Relaxed structures: P2/c GdTaO4(001) on I-42d CuBSe2(101)

2 cells of GdTaO4(001) on 2 of CuBSe2(101), with [100] along [010]; the film is strained by +2.6% and +0.6% in the plane and −1.0% along its normal. The learned potential PET-MAD placed the film on the substrate, for up to three pairs of terminations. DFT then relaxed up to 6 Å on each side of the interface, with the rest of the substrate held and the rest of the film rigid, and the same atoms of each slab alone.

The interface (16 B, 16 Cu, 14 Gd, 56 O, 32 Se and 14 Ta atoms), relaxed in r2SCAN+rVV10:
148
Lattice="5.2733 0 0 0 10.9908 0 0 0 50.4" pbc="T T F"
Se 1.959 2.655 6.922
Se 4.596 8.151 6.922
Cu 0.083 1.523 7.192
Cu 2.72 7.018 7.192
Cu 0.25 3.924 7.974
Cu 2.887 9.419 7.974
Se 3.881 0.511 8.524
Se 1.244 6.006 8.524
B 2.577 2.156 8.822
B 5.213 7.652 8.822
Se 3.709 3.82 9.451
Se 1.072 9.315 9.451
B 0.003 0.025 10.02
B 2.639 5.52 10.02
Se 1.303 1.599 10.387
Se 3.94 7.095 10.387
Cu 5.271 3.41 11.177
Cu 2.634 8.906 11.177
Se 1.562 5.089 11.752
Se 4.199 10.585 11.752
Cu 2.637 1.285 12.326
Cu 0 6.781 12.326
Se 3.955 3.092 13.118
Se 1.318 8.588 13.118
B 2.637 4.666 13.483
B 0 10.161 13.483
Se 1.075 0.86 14.061
Se 3.712 6.356 14.061
B 0 2.55 14.64
B 2.637 8.046 14.64
Se 1.318 4.124 15.005
Se 3.955 9.619 15.005
Cu 2.637 0.435 15.796
Cu 0 5.931 15.796
Se 4.198 2.125 16.375
Se 1.562 7.621 16.375
Cu 2.637 3.815 16.953
Cu 0 9.311 16.953
Se 1.318 0.127 17.745
Se 3.955 5.622 17.745
B 0 1.7 18.11
B 2.637 7.196 18.11
Se 1.075 3.39 18.688
Se 3.712 8.886 18.688
B 2.627 10.568 19.233
B 5.259 5.096 19.281
Se 3.907 1.185 19.584
Se 1.323 6.635 19.672
Cu 5.234 8.411 20.453
Cu 2.588 2.945 20.595
Se 1.553 10.101 20.917
Se 4.149 4.757 21.012
Cu 5.249 0.719 21.427
Cu 2.473 6.364 21.792
Se 1.028 2.612 22.31
Se 3.948 8.152 22.414
B 2.675 9.775 22.614
B 5.183 4.395 22.787
B 2.823 2.212 22.895
Se 3.701 0.448 23.173
Se 0.997 5.934 23.633
Se 3.689 3.616 23.976
B 5.242 7.894 24.062
Se 1.376 9.441 24.149
O 4.758 7.98 25.371
O 0.851 2.721 25.623
O 3.892 5.588 25.984
O 3.958 0.595 26.079
Gd 2.196 4.276 26.515
Ta 5.114 1.798 26.826
Gd 2.549 10.003 26.801
Ta 4.713 6.869 26.93
O 1.131 6.132 27.369
O 1.159 0.628 27.545
O 3.712 2.845 27.866
O 3.592 8.175 27.898
O 0.838 8.767 28.114
O 0.895 3.259 28.22
O 3.853 5.559 28.543
O 3.681 10.823 28.628
Ta 4.823 4.113 29.337
Gd 2.141 7.086 29.338
Gd 2.205 1.593 29.354
Ta 4.891 9.573 29.359
O 0.796 5.292 30.113
O 0.775 10.805 30.152
O 3.467 3.401 30.573
O 3.502 8.847 30.613
O 0.575 2.692 30.727
O 0.611 8.181 30.727
O 3.299 0.765 31.2
O 3.299 6.26 31.2
Ta 4.522 1.953 31.977
Gd 1.882 4.5 31.977
Ta 4.522 7.448 31.977
Gd 1.882 9.995 31.977
O 0.463 0.759 32.755
O 0.463 6.254 32.755
O 3.18 2.658 33.272
O 0.27 3.395 33.301
O 3.18 8.153 33.272
O 0.27 8.89 33.301
O 2.984 5.294 33.817
O 2.984 10.79 33.817
Gd 1.565 1.555 34.595
Ta 4.199 4.102 34.596
Gd 1.565 7.05 34.595
Ta 4.199 9.597 34.596
O 0.146 5.293 35.372
O 0.146 10.788 35.372
O 5.225 2.66 35.92
O 2.86 3.397 35.89
O 5.225 8.155 35.92
O 2.86 8.893 35.89
O 2.664 0.765 36.436
O 2.664 6.26 36.436
Ta 3.887 1.953 37.213
Gd 1.247 4.5 37.213
Ta 3.887 7.448 37.213
Gd 1.247 9.995 37.213
O 5.102 0.759 37.991
O 5.102 6.254 37.991
O 2.529 2.712 38.43
O 2.529 8.208 38.43
O 4.922 3.363 38.579
O 4.922 8.858 38.579
O 2.376 5.358 39.022
O 2.375 10.853 39.022
Gd 0.932 1.599 39.822
Ta 3.545 4.125 39.807
Gd 0.932 7.095 39.822
Ta 3.545 9.621 39.807
O 4.765 5.349 40.595
O 4.765 10.844 40.595
O 2.162 3.32 40.899
O 2.162 8.816 40.899
O 4.662 2.794 41.324
O 4.662 8.289 41.324
O 1.96 0.68 41.695
O 1.96 6.176 41.695
Gd 0.714 4.495 42.343
Gd 0.714 9.991 42.343
Ta 3.322 1.815 42.415
Ta 3.322 7.311 42.415
O 4.457 0.621 43.248
O 4.457 6.117 43.248
O 2.439 3.004 43.487
O 2.439 8.5 43.487

The strained slab of P2/c GdTaO4(001) alone (14 Gd, 56 O and 14 Ta atoms), relaxed in r2SCAN+rVV10:
84
Lattice="5.2733 0 0 0 10.9908 0 0 0 32" pbc="T T F"
O 0.645 3.017 7.069
O 0.644 8.512 7.069
O 3.915 0.661 7.318
O 3.914 6.156 7.317
Ta 5.061 1.836 8.16
Gd 2.393 4.491 8.167
Ta 5.06 7.331 8.16
Gd 2.394 9.987 8.168
O 1.139 0.675 8.853
O 1.139 6.17 8.853
O 3.704 2.79 9.258
O 3.704 8.285 9.258
O 0.917 3.306 9.656
O 0.917 8.801 9.656
O 3.612 5.337 9.966
O 3.612 10.832 9.966
Gd 2.167 1.597 10.751
Ta 4.816 4.106 10.769
Gd 2.167 7.093 10.751
Ta 4.816 9.602 10.769
O 0.704 5.349 11.544
O 0.704 10.845 11.544
O 3.447 3.359 12.002
O 3.447 8.855 12.002
O 0.56 2.703 12.149
O 0.56 8.199 12.149
O 3.264 0.761 12.606
O 3.264 6.256 12.606
Ta 4.487 1.949 13.383
Gd 1.847 4.497 13.383
Ta 4.487 7.444 13.383
Gd 1.847 9.992 13.383
O 0.428 0.755 14.161
O 0.428 6.251 14.161
O 3.145 2.654 14.678
O 0.235 3.391 14.707
O 3.145 8.15 14.678
O 0.235 8.887 14.707
O 2.949 5.291 15.223
O 2.949 10.786 15.223
Gd 1.53 1.551 16.001
Ta 4.164 4.098 16.001
Gd 1.53 7.047 16.001
Ta 4.164 9.593 16.001
O 0.111 5.289 16.778
O 0.111 10.784 16.778
O 5.19 2.656 17.326
O 2.825 3.393 17.296
O 5.19 8.152 17.326
O 2.825 8.889 17.296
O 2.629 0.761 17.842
O 2.629 6.256 17.842
Ta 3.852 1.949 18.619
Gd 1.212 4.497 18.619
Ta 3.852 7.444 18.619
Gd 1.212 9.992 18.619
O 5.067 0.755 19.396
O 5.067 6.251 19.396
O 2.494 2.708 19.836
O 2.494 8.204 19.836
O 4.887 3.359 19.985
O 4.887 8.855 19.985
O 2.34 5.354 20.428
O 2.34 10.85 20.428
Gd 0.897 1.596 21.228
Ta 3.51 4.122 21.212
Gd 0.897 7.091 21.228
Ta 3.51 9.617 21.212
O 4.73 5.345 22.001
O 4.73 10.841 22.001
O 2.127 3.317 22.305
O 2.127 8.812 22.305
O 4.627 2.79 22.73
O 4.627 8.285 22.73
O 1.925 0.677 23.101
O 1.925 6.172 23.101
Gd 0.679 4.492 23.749
Gd 0.679 9.987 23.749
Ta 3.287 1.812 23.821
Ta 3.287 7.307 23.821
O 4.421 0.617 24.654
O 4.421 6.113 24.654
O 2.403 3.001 24.892
O 2.403 8.496 24.892

The interface (16 B, 16 Cu, 14 Gd, 56 O, 32 Se and 14 Ta atoms), relaxed in r2SCAN+rVV10:
148
Lattice="5.2733 0 0 0 10.9908 0 0 0 50.4" pbc="T T F"
Se 3.919 0.525 6.803
Se 1.282 6.02 6.803
Se 3.727 3.812 7.501
Se 1.09 9.307 7.501
B 2.926 1.992 7.686
B 0.29 7.487 7.686
B 2.629 5.412 8.221
B 5.266 10.907 8.221
Se 1.237 1.632 8.616
Se 3.874 7.128 8.616
Cu 5.215 3.471 9.348
Cu 2.579 8.966 9.348
Se 1.568 5.069 9.975
Se 4.205 10.565 9.975
Cu 2.64 1.29 10.508
Cu 0.004 6.785 10.508
Se 3.953 3.096 11.323
Se 1.316 8.592 11.323
B 2.634 4.658 11.699
B 5.271 10.153 11.699
Se 1.075 0.86 12.267
Se 3.712 6.356 12.267
B 0 2.55 12.845
B 2.637 8.046 12.845
Se 1.318 4.124 13.21
Se 3.955 9.619 13.21
Cu 2.637 0.435 14.002
Cu 0 5.931 14.002
Se 4.198 2.125 14.581
Se 1.562 7.621 14.581
Cu 2.637 3.815 15.159
Cu 0 9.311 15.159
Se 1.318 0.127 15.951
Se 3.955 5.622 15.951
B 0 1.7 16.316
B 2.637 7.196 16.316
Se 1.075 3.39 16.894
Se 3.712 8.886 16.894
B 0 5.08 17.472
B 2.637 10.576 17.472
Se 3.955 1.159 17.837
Se 1.318 6.654 17.837
Cu 2.637 2.965 18.629
Cu 0 8.461 18.629
Se 4.205 4.641 19.211
Se 1.562 10.154 19.197
Cu 5.228 0.812 19.808
Cu 2.632 6.302 19.776
Se 3.945 8.126 20.537
Se 1.287 2.62 20.553
B 0.006 4.191 20.948
B 2.647 9.707 20.911
Se 1.098 5.882 21.502
Se 3.679 0.406 21.555
B 5.27 7.602 22.044
B 2.538 2.102 22.101
Se 1.292 9.188 22.393
Se 3.902 3.673 22.463
Cu 2.913 5.791 22.982
Cu 0.115 0.159 23.105
Se 4.629 7.147 23.91
Cu 2.611 8.188 23.924
Se 1.755 1.597 23.975
Cu 4.979 2.542 24.182
O 3.97 2.605 25.857
O 2.397 8.361 25.864
O 4.521 10.549 26.009
O 4.823 5.237 26.176
Gd 0.508 1.257 26.811
Gd 0.918 6.857 26.895
Ta 3.785 4.029 27.031
Ta 3.367 9.489 26.966
O 2.208 5.091 27.468
O 2.028 10.666 27.581
O 4.784 8.55 28.036
O 2.473 2.559 28.3
O 4.974 3.12 28.261
O 2.344 8.049 28.422
O 4.78 0.444 28.671
O 4.939 5.984 28.738
Ta 3.691 1.745 29.545
Gd 1.209 4.269 29.507
Ta 3.764 7.25 29.52
Gd 1.08 9.747 29.51
O 2.498 0.506 30.284
O 2.583 6.011 30.287
O 5.063 2.418 30.83
O 5.122 7.965 30.766
O 2.696 3.138 30.904
O 2.732 8.642 30.901
O 0.019 5.065 31.371
O 0.019 10.56 31.371
Gd 1.436 1.329 32.148
Ta 4.07 3.877 32.148
Gd 1.436 6.824 32.148
Ta 4.07 9.372 32.148
O 2.855 5.07 32.925
O 2.855 10.566 32.925
O 0.138 3.171 33.443
O 0.138 8.667 33.443
O 3.048 2.434 33.471
O 3.048 7.93 33.471
O 0.334 0.535 33.987
O 0.334 6.03 33.987
Ta 4.392 1.728 34.766
Gd 1.753 4.274 34.765
Ta 4.392 7.223 34.766
Gd 1.753 9.77 34.765
O 3.172 0.537 35.543
O 3.172 6.032 35.543
O 0.458 2.432 36.06
O 3.367 3.17 36.09
O 0.458 7.927 36.06
O 3.367 8.665 36.09
O 0.654 5.065 36.607
O 0.654 10.56 36.607
Gd 2.071 1.329 37.383
Ta 4.705 3.877 37.384
Gd 2.071 6.824 37.383
Ta 4.705 9.372 37.384
O 3.49 5.07 38.161
O 3.49 10.566 38.161
O 0.789 3.117 38.6
O 0.789 8.613 38.6
O 3.669 2.466 38.75
O 3.669 7.962 38.75
O 0.943 0.471 39.193
O 0.943 5.967 39.193
Ta 5.046 1.704 39.977
Gd 2.386 4.23 39.993
Ta 5.046 7.199 39.977
Gd 2.386 9.726 39.993
O 3.826 0.48 40.766
O 3.826 5.976 40.766
O 1.156 2.509 41.07
O 1.156 8.004 41.07
O 3.929 3.036 41.495
O 3.929 8.531 41.495
O 1.358 5.149 41.866
O 1.358 10.644 41.866
Gd 2.604 1.334 42.514
Gd 2.604 6.829 42.514
Ta 5.27 4.014 42.586
Ta 5.27 9.509 42.586
O 4.135 5.208 43.419
O 4.135 10.704 43.419
O 0.88 2.825 43.657
O 0.88 8.32 43.657
